Relaxed structures: Fm-3m LaH2(111) on Fm-3m HoS(100)

12 cells of LaH2(111) on 11 of HoS(100), with [10-1] along [01-2]; the film is strained by +2.2% and −3.4% in the plane and +0.3% along its normal. The learned potential PET-MAD placed the film on the substrate, for up to three pairs of terminations. DFT then relaxed up to 6 Å on each side of the interface, with the rest of the substrate held and the rest of the film rigid, and the same atoms of each slab alone.

The interface (96 H, 55 Ho, 48 La and 55 S atoms), relaxed in r2SCAN+rVV10:
254
Lattice="3.8588 11.5765 0 -11.5765 7.7177 0 0 0 38.4" pbc="T T F"
S -1.93 1.932 6.758
S -5.789 5.791 6.758
S -1.93 5.791 6.758
S 1.929 5.791 6.758
S -9.648 9.649 6.758
S -5.789 9.649 6.758
S -1.93 9.649 6.758
S 1.929 9.649 6.758
S -5.789 13.508 6.758
S -1.93 13.508 6.758
S -5.789 17.367 6.758
Ho 0 0.002 7.072
Ho -3.859 3.86 7.072
Ho 0 3.86 7.072
Ho -7.718 7.719 7.072
Ho -3.859 7.719 7.072
Ho 0 7.719 7.072
Ho -7.718 11.578 7.072
Ho -3.859 11.578 7.072
Ho 0 11.578 7.072
Ho -7.718 15.437 7.072
Ho -3.859 15.437 7.072
Ho -1.929 1.929 9.635
Ho -5.788 5.788 9.635
Ho -1.929 5.788 9.635
Ho 1.929 5.788 9.635
Ho -9.647 9.647 9.635
Ho -5.788 9.647 9.635
Ho -1.929 9.647 9.635
Ho 1.929 9.647 9.635
Ho -5.788 13.506 9.635
Ho -1.929 13.506 9.635
Ho -5.788 17.365 9.635
S -0.001 0.001 9.707
S -3.86 3.86 9.707
S -0.001 3.86 9.707
S -7.718 7.719 9.707
S -3.86 7.719 9.707
S -0.001 7.719 9.707
S -7.718 11.577 9.707
S -3.86 11.577 9.707
S -0.001 11.577 9.707
S -7.718 15.436 9.707
S -3.86 15.436 9.707
Ho 0 0 12.424
S -1.929 1.929 12.424
Ho -3.859 3.859 12.424
Ho 0 3.859 12.424
S -5.788 5.788 12.424
S -1.929 5.788 12.424
S 1.929 5.788 12.424
Ho -7.718 7.718 12.424
Ho -3.859 7.718 12.424
Ho 0 7.718 12.424
S -9.647 9.647 12.424
S -5.788 9.647 12.424
S -1.929 9.647 12.424
S 1.929 9.647 12.424
Ho -7.718 11.576 12.424
Ho -3.859 11.576 12.424
Ho 0 11.577 12.424
S -5.788 13.506 12.424
S -1.929 13.506 12.424
Ho -7.718 15.435 12.424
Ho -3.859 15.435 12.424
S -5.788 17.365 12.424
S -3.85 3.856 15.103
S 0.013 3.864 15.119
S -11.564 7.729 15.116
S -7.714 7.721 15.118
S -3.859 7.713 15.104
S 0.011 7.722 15.107
S -7.718 11.572 15.11
S -3.855 11.575 15.09
S 0.016 11.591 15.099
S -7.707 15.444 15.092
S -3.855 15.438 15.106
Ho -5.792 5.774 15.23
Ho -1.921 5.787 15.213
Ho -5.793 9.648 15.22
Ho -1.923 9.66 15.184
Ho 1.954 9.671 15.19
Ho -9.634 13.505 15.214
Ho -1.906 1.949 15.304
Ho -5.777 13.506 15.263
Ho -1.928 13.508 15.256
Ho -5.774 17.375 15.273
Ho -9.648 9.649 15.353
Ho -3.843 11.493 17.695
Ho -7.706 11.598 17.715
Ho 0.032 11.567 17.731
Ho -7.748 15.464 17.702
Ho -3.87 3.858 17.777
Ho -0.009 3.972 17.808
Ho -7.648 7.681 17.806
Ho -3.817 7.727 17.79
Ho -11.513 7.796 17.779
Ho 0.058 7.822 17.801
Ho -3.917 15.351 17.789
S -1.946 5.828 17.929
S -1.888 9.659 17.899
S 2.019 9.739 17.893
S -5.808 5.718 17.96
S 1.918 5.849 17.953
S -5.772 9.602 17.966
S -5.818 13.454 18.147
S -1.927 13.469 18.089
S -5.774 17.369 18.107
S -1.908 1.965 18.183
S -9.612 9.697 18.418
H 0.414 8.4 19.922
H -4.178 4.019 19.971
H -0.304 4.582 19.963
H -7.168 7.282 19.965
H -3.324 7.833 19.961
H -4.157 14.994 19.984
H -5.779 11 20.545
H -8.106 13.49 20.497
H -1.939 11.787 20.677
La -6.406 4.884 20.944
La -2.569 5.635 20.896
La 1.257 6.382 20.932
La -5.35 8.734 20.949
La -1.541 9.522 20.874
La 2.255 10.227 20.884
La -0.198 13.313 20.902
H -7.081 17.371 20.877
La -0.217 2.412 20.968
La -9.335 7.451 20.963
La -4.081 12.554 21.028
La -6.486 15.165 20.98
La -7.968 11.279 21.276
H 1.901 12.536 21.441
H -2.309 3.363 21.706
H -4.743 6.412 21.688
H -0.976 7.197 21.705
H -2.321 14.155 21.726
H -8.75 15.75 21.746
H -4.802 16.851 21.739
H 1.391 4.189 21.809
H -11.475 7.918 21.825
H -7.516 9.012 21.79
H -3.665 10.259 21.762
H 0.115 11.005 21.756
H -6.268 12.949 21.882
H -9.692 9.618 21.962
H -6.582 4.671 23.333
H -2.73 5.605 23.317
H -1.489 9.466 23.339
H 2.365 10.375 23.347
H -0.188 13.294 23.325
H -0.241 2.638 23.368
H 1.099 6.533 23.354
H -9.222 7.461 23.375
H -5.321 8.507 23.361
H -4.02 12.362 23.387
H -6.624 15.261 23.367
H -7.921 11.364 23.555
La -2.395 3.353 24.203
La -4.923 6.247 24.174
La -1.079 7.199 24.17
La -7.516 9.07 24.237
La -3.679 10.09 24.216
La 0.179 11.027 24.225
La -2.369 13.979 24.197
La -8.826 15.838 24.218
La -4.919 16.817 24.211
La -11.4 8.113 24.261
La -10.139 12.012 24.25
La -6.235 12.982 24.256
H -4.58 3.953 25.025
H -0.721 4.917 25.025
H -7.152 6.847 25.025
H -3.293 7.811 25.025
H 0.565 8.776 25.025
H -9.725 9.741 25.025
H -5.866 10.706 25.025
H -2.007 11.67 25.025
H 1.852 12.635 25.025
H -8.439 13.6 25.025
H -4.58 14.564 25.025
H -7.152 17.459 25.025
H -2.372 3.332 26.645
H -4.945 6.226 26.645
H -1.086 7.191 26.645
H -11.376 8.156 26.645
H -7.517 9.121 26.645
H -3.658 10.085 26.645
H 0.201 11.05 26.645
H -10.09 12.015 26.645
H -6.231 12.98 26.645
H -2.372 13.944 26.645
H -8.803 15.874 26.645
H -4.945 16.838 26.645
La -4.566 3.957 27.475
La -0.707 4.922 27.475
La -7.138 6.851 27.475
La -3.279 7.816 27.475
La 0.58 8.781 27.475
La -9.711 9.745 27.475
La -5.852 10.71 27.475
La -1.993 11.675 27.475
La 1.866 12.639 27.475
La -8.424 13.604 27.475
La -4.566 14.569 27.475
La -7.138 17.463 27.475
H -0.318 2.662 28.334
H -6.749 4.591 28.334
H -2.89 5.556 28.334
H 0.969 6.521 28.334
H -9.322 7.485 28.334
H -5.463 8.45 28.334
H -1.604 9.415 28.334
H 2.255 10.379 28.334
H -8.035 11.344 28.334
H -4.176 12.309 28.334
H -0.318 13.274 28.334
H -6.749 15.203 28.334
H -4.582 3.951 29.938
H -0.723 4.916 29.938
H -7.154 6.845 29.938
H -3.296 7.81 29.938
H 0.563 8.774 29.938
H -9.727 9.739 29.938
H -5.868 10.704 29.938
H -2.009 11.669 29.938
H 1.85 12.633 29.938
H -8.441 13.598 29.938
H -4.582 14.563 29.938
H -7.154 17.457 29.938
La -0.333 2.653 30.677
La -6.765 4.583 30.677
La -2.906 5.548 30.677
La 0.953 6.512 30.677
La -9.337 7.477 30.677
La -5.479 8.442 30.677
La -1.62 9.406 30.677
La 2.239 10.371 30.677
La -8.051 11.336 30.677
La -4.192 12.301 30.677
La -0.333 13.265 30.677
La -6.765 15.195 30.677
H 0.06 0.396 31.583
H -2.513 3.29 31.583
H 1.346 4.255 31.583
H -5.085 6.184 31.583
H -1.226 7.149 31.583
H 2.632 8.113 31.583
H -7.658 9.078 31.583
H -3.799 10.043 31.583
H 0.06 11.008 31.583
H -6.371 12.937 31.583
H -2.513 13.902 31.583
H -5.085 16.796 31.583

The strained slab of Fm-3m LaH2(111) alone (96 H and 48 La atoms), relaxed in r2SCAN+rVV10:
144
Lattice="3.8588 11.5765 0 -11.5765 7.7177 0 0 0 25.6" pbc="T T F"
H -4.389 4.005 7.05
H -0.53 4.969 7.05
H -6.962 6.899 7.05
H -3.103 7.863 7.05
H 0.756 8.828 7.05
H -9.534 9.793 7.05
H -5.676 10.758 7.05
H -1.817 11.722 7.05
H 2.042 12.687 7.05
H -8.248 13.652 7.05
H -4.389 14.616 7.05
H -6.962 17.511 7.05
La -0.143 2.708 7.986
La -6.574 4.638 7.986
La -2.715 5.603 7.986
La 1.144 6.567 7.986
La -9.147 7.532 7.986
La -5.288 8.497 7.986
La -1.429 9.461 7.986
La 2.43 10.426 7.986
La -7.86 11.391 7.986
La -4.002 12.355 7.986
La -0.143 13.32 7.986
La -6.574 15.25 7.986
H -2.335 3.339 8.706
H -4.908 6.233 8.706
H -1.049 7.198 8.706
H -11.339 8.163 8.706
H -7.48 9.127 8.706
H -3.621 10.092 8.706
H 0.238 11.057 8.706
H -10.053 12.021 8.706
H -6.194 12.986 8.706
H -2.335 13.951 8.706
H -8.767 15.88 8.706
H -4.908 16.845 8.706
H -0.163 2.699 10.318
H -6.595 4.628 10.318
H -2.736 5.593 10.318
H 1.123 6.557 10.318
H -9.167 7.522 10.318
H -5.308 8.487 10.318
H -1.449 9.452 10.318
H 2.409 10.416 10.318
H -7.881 11.381 10.318
H -4.022 12.346 10.318
H -0.163 13.31 10.318
H -6.595 15.24 10.318
La -2.353 3.331 11.158
La -4.925 6.225 11.158
La -1.066 7.19 11.158
La -11.357 8.154 11.158
La -7.498 9.119 11.158
La -3.639 10.084 11.158
La 0.22 11.048 11.158
La -10.07 12.013 11.158
La -6.212 12.978 11.158
La -2.353 13.943 11.158
La -8.784 15.872 11.158
La -4.925 16.837 11.158
H -4.546 3.96 11.985
H -0.687 4.924 11.985
H -7.118 6.854 11.985
H -3.26 7.818 11.985
H 0.599 8.783 11.985
H -9.691 9.748 11.985
H -5.832 10.713 11.985
H -1.973 11.677 11.985
H 1.885 12.642 11.985
H -8.405 13.607 11.985
H -4.546 14.571 11.985
H -7.118 17.465 11.985
H -2.338 3.339 13.606
H -4.911 6.234 13.606
H -1.052 7.198 13.606
H -11.342 8.163 13.606
H -7.483 9.128 13.606
H -3.624 10.092 13.606
H 0.234 11.057 13.606
H -10.056 12.022 13.606
H -6.197 12.986 13.606
H -2.338 13.951 13.606
H -8.77 15.881 13.606
H -4.911 16.845 13.606
La -4.532 3.964 14.436
La -0.673 4.929 14.436
La -7.104 6.858 14.436
La -3.245 7.823 14.436
La 0.613 8.788 14.436
La -9.677 9.752 14.436
La -5.818 10.717 14.436
La -1.959 11.682 14.436
La 1.9 12.646 14.436
La -8.39 13.611 14.436
La -4.532 14.576 14.436
La -7.104 17.47 14.436
H -0.284 2.669 15.294
H -6.715 4.598 15.294
H -2.856 5.563 15.294
H 1.003 6.528 15.294
H -9.288 7.492 15.294
H -5.429 8.457 15.294
H -1.57 9.422 15.294
H 2.289 10.386 15.294
H -8.001 11.351 15.294
H -4.143 12.316 15.294
H -0.284 13.281 15.294
H -6.715 15.21 15.294
H -4.548 3.958 16.898
H -0.689 4.923 16.898
H -7.12 6.852 16.898
H -3.262 7.817 16.898
H 0.597 8.781 16.898
H -9.693 9.746 16.898
H -5.834 10.711 16.898
H -1.975 11.676 16.898
H 1.884 12.64 16.898
H -8.407 13.605 16.898
H -4.548 14.57 16.898
H -7.12 17.464 16.898
La -0.299 2.66 17.637
La -6.731 4.59 17.637
La -2.872 5.554 17.637
La 0.987 6.519 17.637
La -9.303 7.484 17.637
La -5.445 8.449 17.637
La -1.586 9.413 17.637
La 2.273 10.378 17.637
La -8.017 11.343 17.637
La -4.158 12.307 17.637
La -0.299 13.272 17.637
La -6.731 15.202 17.637
H 0.094 0.403 18.543
H -2.479 3.297 18.543
H 1.38 4.262 18.543
H -5.051 6.191 18.543
H -1.192 7.156 18.543
H 2.666 8.12 18.543
H -7.624 9.085 18.543
H -3.765 10.05 18.543
H 0.094 11.015 18.543
H -6.338 12.944 18.543
H -2.479 13.909 18.543
H -5.051 16.803 18.543
